Relaxed structures from a DFT study of these cases:
- a C vacancy with 3 N in place of 3 Si beside it near the interface of SiO2 on the polar faces of 4H-SiC
- a C vacancy near the interface of SiO2 on the polar faces of 4H-SiC

They can include metastable forms and reference structures, such as a clean host or a free molecule. Learned potentials proposed many of the starting structures, and made any amorphous part.

A periodic cell (C90H8N3O63Si117, charge -1), relaxed in r2SCAN:
281
Lattice="11.0972 0 0 -0.4268 11.089 0 -0.8096 0.6209 25.9901" pbc="T T T"
C 4.044 4.65 0.522
C 3.151 7.645 0.645
C 4.923 1.646 0.664
C 0.957 5.321 0.75
C 6.138 6.881 0.725
C 8.255 9.053 0.719
C 10.835 0.134 0.784
C 7.943 1.064 0.76
C 1.869 2.4 0.782
C 9.996 3.072 0.804
C 7.014 3.909 0.805
C 9.168 6.089 0.829
C 0.164 8.31 0.825
C 5.287 9.835 0.805
C 2.301 10.582 0.78
Si 2.739 5.871 1.196
Si 3.612 2.911 1.256
Si 5.719 5.147 1.323
Si 7.014 10.344 1.3
Si 1.443 0.682 1.409
Si 6.578 2.194 1.381
Si 0.589 3.598 1.409
Si 8.72 4.339 1.413
Si 7.835 7.343 1.373
Si 4.858 8.104 1.36
Si 1.877 8.839 1.367
Si 9.964 9.522 1.401
Si 4.017 11.062 1.391
Si 9.616 1.386 1.519
Si -0.243 6.604 1.458
C 2.735 5.862 3.15
C 3.601 2.914 3.186
C 5.708 5.13 3.222
C 4.858 8.092 3.243
C 7.011 10.334 3.218
C 1.45 0.689 3.288
C 6.571 2.169 3.265
C 0.599 3.626 3.285
C 8.716 4.376 3.284
C -0.241 6.588 3.31
C 7.854 7.34 3.256
C 1.885 8.826 3.254
C 9.978 9.543 3.281
C 4.012 11.055 3.269
C 9.581 1.407 3.353
Si 6.144 0.447 3.901
Si 3.166 1.198 3.899
Si 8.276 2.652 3.92
Si 5.286 3.405 3.879
Si 2.322 4.142 3.851
Si 10.426 4.859 3.923
Si 7.419 5.613 3.883
Si 4.433 6.361 3.86
Si 1.478 7.09 3.875
Si 9.562 7.824 3.912
Si 6.571 8.594 3.869
Si 3.586 9.327 3.9
Si 0.598 10.048 3.91
Si 8.701 10.772 3.93
Si 0.189 1.914 3.953
C 6.134 0.433 5.794
C 3.162 1.195 5.807
C 0.174 1.914 5.826
C 8.267 2.65 5.794
C 5.285 3.4 5.777
C 2.324 4.142 5.757
C 10.423 4.859 5.801
C 7.423 5.615 5.773
C 4.441 6.364 5.768
C 1.472 7.091 5.765
C 9.564 7.826 5.788
C 6.569 8.592 5.769
C 3.584 9.324 5.79
C 0.598 10.054 5.802
C 8.693 10.776 5.81
Si 9.546 1.417 6.424
Si 6.549 2.153 6.42
Si 0.628 3.639 6.423
Si 8.702 4.373 6.411
Si 5.717 5.122 6.406
Si 2.743 5.861 6.407
Si -0.238 6.593 6.394
Si 7.845 7.351 6.391
Si 4.866 8.097 6.416
Si 1.883 8.817 6.416
Si 9.984 9.552 6.426
Si 1.459 0.695 6.452
Si 3.592 2.914 6.452
Si 6.982 10.307 6.45
Si 4.006 11.046 6.466
C 1.454 0.704 8.341
C 9.536 1.417 8.291
C 6.532 2.135 8.281
C 0.641 3.632 8.306
C 8.702 4.366 8.288
C 5.725 5.116 8.294
C 2.74 5.865 8.294
C -0.238 6.592 8.262
C 7.843 7.362 8.258
C 4.873 8.102 8.317
C 1.873 8.811 8.296
C 9.98 9.558 8.299
C 3.596 2.93 8.351
C 6.971 10.324 8.352
C 3.975 11.034 8.368
Si 9.135 6.131 8.849
Si 10.029 3.123 8.883
Si 6.968 3.813 8.9
Si 1.037 5.36 8.927
Si 6.153 6.85 8.912
Si 3.165 7.593 8.931
Si 0.161 8.314 8.92
Si 8.26 9.084 8.941
Si -0.705 11.292 8.934
Si 7.814 0.986 8.982
Si 1.936 2.422 9.017
Si 4.02 4.656 8.963
Si 5.26 9.84 9.017
Si 2.268 10.527 8.972
Si 4.835 1.675 9.094
C 10.069 3.122 10.734
N 4.077 4.875 10.708
C 9.136 6.143 10.692
N 2.038 10.444 10.703
C 6.982 3.691 10.784
C 1.063 5.351 10.824
C 6.173 6.812 10.79
C 3.144 7.609 10.82
C 0.14 8.291 10.801
C 8.233 9.119 10.82
C -0.734 11.296 10.806
C 7.788 1.152 10.923
C 1.968 2.401 10.983
C 5.222 9.781 10.961
Si 8.728 4.368 11.12
Si 5.729 5.051 11.34
Si 1.448 0.614 11.391
Si 2.779 5.859 11.412
Si -0.274 6.563 11.408
Si 7.855 7.344 11.405
Si 1.842 8.831 11.389
Si 9.963 9.56 11.408
Si 9.572 1.472 11.488
N 6.908 2.299 11.503
Si 0.616 3.642 11.489
Si 4.862 8.017 11.486
Si 6.932 10.444 11.501
C 3.155 2.21 11.904
C 4.828 10.839 11.904
C 8.744 4.361 12.836
C 6.668 2.227 13.03
C 1.424 0.591 13.218
C 3.469 2.91 13.239
C 5.764 5.06 13.189
C 4.11 10.828 13.206
C 2.781 5.856 13.304
C -0.296 6.525 13.307
C 7.877 7.267 13.298
C 1.86 8.786 13.252
C 9.998 9.54 13.273
C 0.546 3.629 13.417
C 4.92 8.014 13.415
C 7.07 10.276 13.355
C 9.595 1.467 13.457
Si 3.217 1.05 13.61
Si 6.205 0.491 13.718
Si 5.282 3.344 13.696
Si 7.6 5.43 13.778
Si 9.579 7.802 13.849
Si 8.341 2.891 13.859
Si 10.177 4.796 13.876
Si 4.542 6.262 13.888
Si 1.419 7.064 13.852
Si 0.597 10.004 13.877
Si 8.745 10.787 13.942
Si 0.262 1.852 13.983
Si 2.234 4.199 13.976
Si 6.664 8.541 13.978
Si 3.542 9.162 13.986
C 8.668 4.417 15.154
O 3.088 0.86 15.321
H 1.318 7.134 15.306
O 6.138 0.687 15.371
O 5.408 3.478 15.359
O 4.801 6.061 15.507
O 9.546 7.94 15.481
O 0.69 10.166 15.52
O 0.577 1.647 15.628
O 2.016 4.46 15.608
O 7.011 8.583 15.616
O 3.325 8.907 15.615
O 8.772 10.545 15.577
Si 1.699 0.499 16.094
Si 8.521 9.032 16.121
H 8.623 4.456 16.238
Si 5.19 4.734 16.364
Si 6.231 0.826 16.965
Si 2.451 5.07 17.047
H 10.477 1.668 17.071
O 2.525 6.682 17.067
Si 3.099 8.201 17.07
O 7.476 1.815 17.274
O 3.913 4.427 17.318
O 6.328 5.063 17.47
O 4.904 1.518 17.634
O 6.037 10.44 17.646
O 4.561 8.187 17.745
O 8.856 9.005 17.681
O 1.416 11.473 17.712
O 10.05 1.478 17.919
O 2.074 9.013 18.033
Si 8.652 2.139 18.331
O 1.554 4.56 18.299
O 8.818 3.762 18.471
Si 5.635 9.111 18.498
O 9.014 6.494 18.644
Si 8.457 8.007 18.877
O 6.843 8.106 18.9
Si 1.543 10.304 18.858
Si 4.572 2.214 19.065
Si 5.914 5 19.076
O 3.006 2.575 19.275
O 5.482 3.485 19.4
Si 8.742 5.081 19.409
H 4.884 5.966 19.445
Si 1.905 3.692 19.634
O 0.119 10.08 19.603
O 8.191 1.462 19.736
O 5.004 9.601 19.894
O 7.237 5.244 19.98
O 2.591 10.609 20.083
O 5.019 1.155 20.192
O 0.531 3.012 20.168
O 9.103 8.595 20.227
O 9.788 4.877 20.624
Si 4.137 10.757 20.585
Si -0.957 9.715 20.76
O 2.441 4.646 20.869
Si 8.684 1.169 21.241
Si -0.517 3.612 21.265
O 9.274 10.989 21.27
O 9.536 2.475 21.711
O 1.063 6.699 21.756
O -0.193 9.036 22.026
O 7.364 0.942 22.183
Si 1.657 5.242 22.167
O 4.555 10.675 22.154
O 0.405 4.223 22.474
Si 0.207 7.655 22.745
Si 5.627 11.533 23.034
O 9.974 6.825 23.213
O 2.529 5.488 23.512
O 5.194 1.561 23.805
O 1.148 7.94 24.039
O 8.829 4.49 24.12
O 9.739 2.055 24.335
O 4.143 3.714 24.256
O 5.062 6.017 24.33
O 3.927 8.214 24.291
O 6.664 8.265 24.31
O 6.156 10.671 24.285
O 2.613 1.612 24.39
O 2.373 10.145 24.357
O 8.7 10.397 24.357
O -0.013 11.272 24.353
Si 9.59 5.909 24.487
Si 3.673 5.184 24.626
Si 4.082 2.211 24.762
Si 5.304 7.536 24.849
Si 2.429 8.588 24.785
Si 7.301 9.697 24.854
Si 1.486 11.349 24.93
Si 9.618 11.653 24.911
Si 8.78 3.15 25.068
O 7.419 2.174 25.347
O -0.097 5.693 25.304
O 8.547 6.795 25.369
H 0.977 3.031 25.677
H 6.232 4.513 25.7
H -0.666 8.883 25.72
H 4.446 10.47 25.702

A periodic cell (C90H8N3O63Si117, charge +3, net moment 2 μB), relaxed in r2SCAN:
281
Lattice="11.0972 0 0 -0.4268 11.089 0 -0.8096 0.6209 25.9901" pbc="T T T"
C 4.052 4.656 0.513
C 3.161 7.65 0.637
C 7.95 1.066 0.748
C 4.925 1.653 0.656
C 0.963 5.326 0.74
C 6.147 6.888 0.715
C 8.266 9.053 0.714
C 10.841 0.137 0.775
C 1.875 2.406 0.773
C 10.001 3.074 0.799
C 7.022 3.914 0.795
C 9.176 6.093 0.826
C 0.173 8.314 0.821
C 5.293 9.839 0.799
C 2.307 10.585 0.77
Si 3.618 2.92 1.226
Si 2.747 5.877 1.167
Si 6.584 2.198 1.35
Si 5.726 5.156 1.294
Si 4.866 8.107 1.336
Si 1.886 8.843 1.345
Si 7.024 10.345 1.269
Si 1.447 0.684 1.381
Si 0.593 3.603 1.385
Si 8.729 4.343 1.392
Si -0.234 6.609 1.443
Si 7.843 7.347 1.355
Si 9.971 9.525 1.381
Si 4.021 11.066 1.362
Si 9.625 1.388 1.498
C 2.743 5.869 3.147
C 3.608 2.923 3.178
C 5.718 5.139 3.213
C 4.867 8.098 3.239
C 7.021 10.336 3.208
C 1.456 0.694 3.279
C 9.59 1.411 3.348
C 6.582 2.175 3.255
C 0.608 3.632 3.281
C 8.726 4.382 3.28
C -0.231 6.594 3.308
C 7.864 7.345 3.253
C 1.893 8.831 3.251
C 9.988 9.547 3.278
C 4.02 11.06 3.26
Si 5.298 3.417 3.834
Si 2.328 4.152 3.816
Si 4.441 6.368 3.834
Si 6.581 8.598 3.843
Si 6.157 0.449 3.856
Si 3.169 1.205 3.852
Si 0.197 1.919 3.927
Si 8.289 2.658 3.885
Si 10.435 4.866 3.9
Si 7.429 5.62 3.859
Si 1.486 7.096 3.855
Si 9.572 7.828 3.892
Si 3.593 9.329 3.865
Si 0.606 10.052 3.886
Si 8.71 10.774 3.905
C 6.147 0.439 5.778
C 3.167 1.205 5.79
C 0.183 1.92 5.822
C 8.287 2.658 5.786
C 5.301 3.412 5.761
C 2.328 4.157 5.756
C 10.433 4.866 5.8
C 7.435 5.621 5.77
C 4.451 6.372 5.768
C 1.482 7.098 5.768
C 9.575 7.831 5.787
C 6.578 8.596 5.766
C 3.59 9.325 5.789
C 0.607 10.059 5.801
C 8.702 10.78 5.808
Si 6.578 2.165 6.332
Si 1.46 0.697 6.418
Si 9.559 1.417 6.398
Si 3.598 2.936 6.355
Si 0.63 3.646 6.397
Si 8.714 4.386 6.387
Si 5.732 5.139 6.378
Si 2.753 5.877 6.39
Si -0.229 6.6 6.377
Si 7.858 7.356 6.369
Si 4.88 8.101 6.393
Si 1.885 8.821 6.399
Si 9.993 9.554 6.405
Si 6.996 10.305 6.418
Si 4.01 11.043 6.366
C 1.459 0.709 8.341
C 9.544 1.42 8.289
C 6.565 2.143 8.265
C 3.611 2.947 8.348
C 0.653 3.639 8.304
C 8.714 4.368 8.288
C 5.738 5.128 8.295
C 2.751 5.872 8.301
C -0.227 6.596 8.265
C 7.855 7.364 8.257
C 4.879 8.114 8.322
C 1.885 8.821 8.305
C 9.99 9.562 8.303
C 6.979 10.324 8.356
C 3.977 11.045 8.371
Si 4.866 1.685 8.648
Si 9.147 6.136 8.84
Si 10.036 3.127 8.869
Si 6.987 3.842 8.883
Si 4.041 4.688 8.948
Si 1.044 5.369 8.919
Si 6.168 6.865 8.903
Si 3.175 7.599 8.929
Si 0.169 8.314 8.912
Si 8.274 9.078 8.916
Si -0.703 11.293 8.916
Si 7.845 0.967 8.964
Si 1.928 2.425 8.963
Si 5.273 9.839 8.982
Si 2.253 10.53 8.959
C 10.067 3.114 10.732
N 4.074 4.838 10.726
C 9.141 6.134 10.693
N 2.08 10.466 10.727
C 6.972 3.668 10.775
C 1.072 5.343 10.831
C 6.178 6.819 10.792
C 3.177 7.618 10.836
C 0.156 8.293 10.809
C 8.243 9.106 10.817
C -0.721 11.306 10.808
C 7.784 1.119 10.925
C 2.005 2.433 10.963
C 5.195 9.861 10.988
Si 8.727 4.357 11.119
Si 5.739 5.052 11.343
Si 1.43 0.602 11.401
Si 2.785 5.861 11.427
Si -0.27 6.558 11.418
Si 7.869 7.321 11.416
Si 1.856 8.821 11.406
Si 9.987 9.555 11.419
Si 9.576 1.476 11.5
N 6.824 2.223 11.484
Si 0.576 3.658 11.508
Si 4.892 8.012 11.523
Si 7.024 10.38 11.505
C 3.15 2.673 11.779
C 4.41 10.7 11.819
C 8.741 4.352 12.836
C 6.667 2.19 13.051
C 1.466 0.611 13.221
C 3.488 2.858 13.159
C 5.777 5.061 13.185
C 4.086 10.889 13.187
C 2.794 5.827 13.325
C -0.288 6.525 13.318
C 7.889 7.263 13.305
C 1.886 8.796 13.274
C 10.009 9.546 13.28
C 0.532 3.62 13.42
C 4.935 8.01 13.436
C 7.048 10.277 13.356
C 9.597 1.456 13.463
Si 5.323 3.362 13.705
Si 3.161 1.04 13.806
Si 7.607 5.426 13.793
Si 6.257 0.481 13.853
Si 8.359 2.889 13.874
Si 10.166 4.801 13.892
Si 4.552 6.247 13.922
Si 1.425 7.058 13.886
Si 9.589 7.803 13.876
Si 0.608 10.003 13.901
Si 0.249 1.859 14.009
Si 2.18 4.206 14.031
Si 6.676 8.514 14.011
Si 8.755 10.779 13.969
Si 3.563 9.119 14.052
C 8.655 4.401 15.163
O 5.359 3.462 15.349
H 1.322 7.137 15.336
O 6.037 0.652 15.432
O 3.064 0.922 15.433
O 4.828 6.045 15.518
O 9.554 7.948 15.495
O 0.698 10.195 15.527
O 0.568 1.66 15.634
O 1.97 4.459 15.632
O 7.018 8.579 15.624
O 3.322 8.906 15.649
O 8.759 10.532 15.585
Si 1.64 0.512 16.195
H 8.608 4.429 16.248
Si 8.524 9.023 16.172
Si 5.174 4.713 16.404
Si 6.211 0.803 17.063
Si 2.419 5.067 17.098
O 2.511 6.678 17.056
Si 3.09 8.194 17.134
H 10.492 1.812 17.167
O 7.47 1.79 17.262
O 3.876 4.403 17.304
O 6.317 5.018 17.487
O 4.884 1.501 17.683
O 8.848 8.995 17.716
O 6.031 10.404 17.668
O 4.56 8.164 17.763
O 1.37 11.472 17.779
O 10.021 1.462 17.93
O 2.058 9.029 18.045
O 1.522 4.547 18.322
Si 8.627 2.136 18.36
O 8.796 3.757 18.454
O 9.003 6.482 18.64
Si 5.624 9.084 18.552
Si 8.45 7.985 18.923
O 6.835 8.083 18.92
Si 1.512 10.284 18.931
Si 4.544 2.2 19.128
Si 5.912 4.98 19.116
O 2.979 2.567 19.279
O 5.463 3.47 19.422
Si 8.744 5.07 19.419
H 4.876 5.954 19.443
O 0.078 10.052 19.617
O 8.148 1.45 19.743
Si 1.88 3.677 19.673
O 4.968 9.585 19.918
O 7.24 5.229 19.995
O 2.563 10.585 20.136
O 4.986 1.132 20.238
O 0.512 2.986 20.188
O 9.084 8.573 20.268
O 9.796 4.866 20.617
Si 4.111 10.733 20.642
Si -0.986 9.706 20.8
O 2.427 4.641 20.879
Si 8.657 1.166 21.256
Si -0.531 3.602 21.288
O 9.248 10.989 21.274
O 9.501 2.478 21.713
O 1.057 6.704 21.757
O -0.198 9.049 22.053
O 7.343 0.928 22.192
Si 1.642 5.247 22.176
O 4.547 10.64 22.196
O 0.393 4.224 22.487
Si 0.206 7.659 22.751
Si 5.621 11.519 23.056
O 9.972 6.83 23.212
O 2.523 5.497 23.514
O 5.191 1.555 23.811
O 1.148 7.939 24.049
O 8.82 4.498 24.119
O 9.746 2.06 24.328
O 4.151 3.721 24.251
O 5.074 6.018 24.326
O 3.936 8.218 24.284
O 6.68 8.263 24.299
O 8.708 10.396 24.348
O 6.157 10.675 24.317
O -0.01 11.268 24.344
O 2.605 1.626 24.387
O 2.387 10.151 24.35
Si 9.59 5.913 24.478
Si 3.68 5.191 24.605
Si 4.077 2.217 24.745
Si 5.316 7.54 24.826
Si 2.438 8.592 24.766
Si 7.313 9.692 24.841
Si 1.49 11.352 24.907
Si 9.622 11.654 24.89
Si 8.781 3.153 25.05
O 7.424 2.174 25.343
O -0.098 5.684 25.303
O 8.56 6.806 25.373
H 0.981 3.037 25.667
H 6.241 4.522 25.69
H -0.657 8.885 25.715
H 4.451 10.47 25.695

A periodic cell (C90H8N3O63Si117, charge +3), relaxed in r2SCAN:
281
Lattice="11.0972 0 0 -0.4268 11.089 0 -0.8096 0.6209 25.9901" pbc="T T T"
C 4.051 4.656 0.513
C 3.16 7.65 0.637
C 7.95 1.065 0.748
C 4.925 1.652 0.656
C 0.962 5.325 0.74
C 6.147 6.887 0.715
C 8.266 9.052 0.714
C 10.84 0.137 0.775
C 1.875 2.405 0.773
C 10.001 3.074 0.799
C 7.021 3.914 0.796
C 9.175 6.092 0.826
C 0.173 8.313 0.821
C 5.293 9.838 0.799
C 2.306 10.585 0.77
Si 3.618 2.92 1.226
Si 2.746 5.877 1.167
Si 6.583 2.197 1.35
Si 5.726 5.155 1.294
Si 4.866 8.107 1.336
Si 1.886 8.843 1.344
Si 7.024 10.345 1.269
Si 1.447 0.684 1.381
Si 0.593 3.602 1.385
Si 8.729 4.342 1.392
Si -0.235 6.608 1.443
Si 7.842 7.346 1.355
Si 9.971 9.525 1.381
Si 4.021 11.066 1.362
Si 9.624 1.387 1.498
C 2.743 5.869 3.147
C 3.608 2.922 3.178
C 5.718 5.138 3.214
C 4.867 8.097 3.239
C 7.021 10.335 3.208
C 1.455 0.693 3.279
C 9.589 1.41 3.348
C 6.581 2.174 3.255
C 0.607 3.632 3.281
C 8.725 4.382 3.28
C -0.232 6.593 3.308
C 7.863 7.344 3.253
C 1.892 8.83 3.251
C 9.987 9.547 3.278
C 4.02 11.059 3.26
Si 5.298 3.416 3.835
Si 2.328 4.152 3.816
Si 4.44 6.367 3.834
Si 6.581 8.597 3.843
Si 6.157 0.449 3.856
Si 3.169 1.205 3.852
Si 0.196 1.919 3.927
Si 8.289 2.658 3.885
Si 10.435 4.866 3.9
Si 7.428 5.62 3.86
Si 1.486 7.096 3.855
Si 9.571 7.828 3.892
Si 3.593 9.329 3.865
Si 0.605 10.051 3.885
Si 8.71 10.774 3.905
C 6.147 0.439 5.778
C 3.167 1.204 5.79
C 0.183 1.919 5.822
C 8.286 2.657 5.787
C 5.301 3.411 5.762
C 2.328 4.156 5.756
C 10.433 4.866 5.8
C 7.434 5.621 5.77
C 4.451 6.372 5.768
C 1.481 7.097 5.767
C 9.575 7.83 5.787
C 6.578 8.596 5.766
C 3.59 9.324 5.789
C 0.607 10.058 5.801
C 8.701 10.779 5.808
Si 6.578 2.165 6.334
Si 1.459 0.696 6.417
Si 9.558 1.417 6.399
Si 3.597 2.934 6.356
Si 0.629 3.645 6.397
Si 8.714 4.385 6.388
Si 5.731 5.138 6.379
Si 2.753 5.877 6.39
Si -0.229 6.599 6.377
Si 7.857 7.355 6.37
Si 4.88 8.101 6.393
Si 1.885 8.82 6.398
Si 9.993 9.554 6.405
Si 6.995 10.305 6.419
Si 4.01 11.043 6.365
C 1.458 0.707 8.34
C 9.544 1.42 8.289
C 6.564 2.143 8.266
C 0.653 3.638 8.305
C 8.714 4.368 8.288
C 5.738 5.128 8.296
C 2.752 5.871 8.302
C -0.228 6.595 8.265
C 7.854 7.364 8.257
C 4.878 8.114 8.322
C 1.885 8.819 8.304
C 9.989 9.561 8.303
C 3.61 2.945 8.35
C 6.978 10.324 8.357
C 3.977 11.044 8.369
Si 4.866 1.683 8.653
Si 9.147 6.135 8.841
Si 10.035 3.127 8.87
Si 6.987 3.842 8.884
Si 4.041 4.686 8.949
Si 1.044 5.369 8.919
Si 6.168 6.866 8.903
Si 3.175 7.598 8.928
Si 0.168 8.313 8.912
Si 8.274 9.078 8.917
Si -0.703 11.292 8.916
Si 7.845 0.967 8.965
Si 1.926 2.422 8.96
Si 5.271 9.84 8.981
Si 2.253 10.528 8.957
C 10.067 3.115 10.732
N 4.074 4.832 10.727
C 9.141 6.135 10.694
N 2.08 10.462 10.725
C 6.976 3.671 10.775
C 1.073 5.345 10.831
C 6.176 6.822 10.793
C 3.178 7.617 10.836
C 0.156 8.294 10.809
C 8.243 9.108 10.817
C -0.718 11.308 10.808
C 7.787 1.12 10.925
C 2.003 2.437 10.963
C 5.191 9.871 10.988
Si 8.728 4.359 11.12
Si 5.74 5.052 11.342
Si 1.433 0.598 11.399
Si 2.786 5.859 11.427
Si -0.27 6.56 11.418
Si 7.869 7.322 11.416
Si 1.856 8.819 11.405
Si 9.987 9.556 11.419
Si 9.577 1.477 11.5
N 6.825 2.225 11.483
Si 0.576 3.661 11.506
Si 4.891 8.016 11.522
Si 7.024 10.383 11.505
C 3.143 2.649 11.788
C 4.401 10.712 11.815
C 8.742 4.353 12.837
C 6.67 2.192 13.053
C 1.468 0.61 13.22
C 3.485 2.856 13.159
C 5.776 5.06 13.185
C 4.088 10.893 13.188
C 2.795 5.827 13.325
C -0.287 6.526 13.319
C 7.89 7.263 13.305
C 1.887 8.796 13.273
C 10.01 9.547 13.28
C 0.533 3.621 13.419
C 4.936 8.011 13.435
C 7.048 10.278 13.356
C 9.599 1.456 13.463
Si 5.326 3.36 13.707
Si 3.164 1.038 13.808
Si 7.608 5.426 13.794
Si 6.259 0.482 13.853
Si 8.36 2.89 13.875
Si 10.167 4.801 13.893
Si 4.552 6.247 13.921
Si 1.426 7.058 13.886
Si 9.59 7.804 13.876
Si 0.609 10.003 13.901
Si 0.251 1.859 14.008
Si 2.18 4.207 14.031
Si 6.677 8.514 14.011
Si 8.756 10.78 13.969
Si 3.565 9.119 14.051
C 8.657 4.402 15.165
O 5.356 3.462 15.349
H 1.324 7.138 15.335
O 6.036 0.653 15.433
O 3.066 0.923 15.434
O 4.828 6.046 15.518
O 9.554 7.949 15.495
O 0.7 10.197 15.527
O 0.571 1.663 15.633
O 1.969 4.46 15.632
O 7.019 8.579 15.624
O 3.324 8.908 15.649
O 8.759 10.533 15.585
Si 1.641 0.513 16.195
H 8.609 4.432 16.249
Si 8.524 9.024 16.172
Si 5.174 4.715 16.403
Si 6.211 0.802 17.063
Si 2.419 5.069 17.097
O 2.511 6.68 17.055
Si 3.09 8.195 17.133
H 10.495 1.818 17.17
O 7.468 1.792 17.262
O 3.876 4.405 17.304
O 6.318 5.019 17.485
O 4.882 1.496 17.685
O 8.849 8.995 17.716
O 6.034 10.403 17.666
O 4.56 8.166 17.764
O 1.37 11.474 17.779
O 10.019 1.462 17.927
O 2.058 9.03 18.044
O 1.522 4.549 18.322
Si 8.626 2.136 18.36
O 8.797 3.758 18.454
O 9.004 6.482 18.64
Si 5.626 9.084 18.551
Si 8.451 7.985 18.923
O 6.836 8.083 18.919
Si 1.513 10.284 18.931
Si 4.545 2.2 19.128
Si 5.913 4.98 19.115
O 2.98 2.57 19.279
O 5.467 3.468 19.418
Si 8.744 5.07 19.419
H 4.876 5.953 19.442
O 0.079 10.052 19.618
O 8.147 1.449 19.742
Si 1.881 3.679 19.673
O 4.971 9.588 19.917
O 7.241 5.23 19.994
O 2.564 10.584 20.135
O 4.984 1.135 20.242
O 0.513 2.987 20.188
O 9.084 8.573 20.268
O 9.796 4.867 20.617
Si 4.112 10.734 20.642
Si -0.986 9.706 20.8
O 2.427 4.643 20.879
Si 8.656 1.165 21.255
Si -0.53 3.602 21.287
O 9.247 10.989 21.273
O 9.501 2.478 21.712
O 1.056 6.704 21.757
O -0.198 9.049 22.053
O 7.343 0.928 22.192
Si 1.642 5.248 22.176
O 4.547 10.639 22.196
O 0.393 4.223 22.487
Si 0.205 7.659 22.752
Si 5.621 11.519 23.056
O 9.971 6.829 23.212
O 2.522 5.497 23.515
O 5.191 1.555 23.811
O 1.147 7.939 24.049
O 8.82 4.498 24.119
O 4.149 3.72 24.25
O 9.745 2.06 24.327
O 5.073 6.017 24.327
O 3.935 8.217 24.284
O 6.679 8.263 24.299
O 8.707 10.395 24.348
O 6.158 10.675 24.317
O -0.01 11.268 24.344
O 2.604 1.625 24.387
O 2.386 10.151 24.35
Si 9.589 5.913 24.478
Si 3.679 5.191 24.605
Si 4.076 2.217 24.744
Si 5.315 7.539 24.826
Si 2.437 8.592 24.766
Si 7.313 9.691 24.841
Si 1.49 11.352 24.907
Si 9.621 11.654 24.889
Si 8.781 3.153 25.05
O 7.423 2.174 25.343
O -0.098 5.684 25.303
O 8.559 6.806 25.373
H 0.981 3.036 25.667
H 6.241 4.522 25.69
H -0.657 8.885 25.715
H 4.451 10.47 25.695
